Relaxed crystal structures

Fe3NiSi (R-3m), relaxed in r2SCAN:
{"group": "R-3m", "cell": {"a": 3.976, "c": 24.582}, "sites": [["Fe", "3a", 0, 0, 0], ["Fe", "6c", 0, 0, 0.0991], ["Fe", "6c", 0, 0, 0.2005], ["Fe", "3b", 0, 0, 0.5], ["Ni", "6c", 0, 0, 0.3003], ["Si", "6c", 0, 0, 0.3998]]}

Fe5NiB2 (I4/mcm), relaxed in r2SCAN:
{"group": "I4/mcm", "cell": {"a": 5.561, "c": 10.294}, "sites": [["Fe", "4c", 0, 0, 0], ["Fe", "16l", 0.167, 0.667, 0.1378], ["Ni", "4a", 0, 0, 0.25], ["B", "8h", 0.381, 0.881, 0]]}

Ni2FeSi (Fm-3m), relaxed in r2SCAN:
{"group": "Fm-3m", "cell": {"a": 5.608}, "sites": [["Ni", "8c", 0.25, 0.25, 0.25], ["Fe", "4a", 0, 0, 0], ["Si", "4b", 0.5, 0.5, 0.5]]}
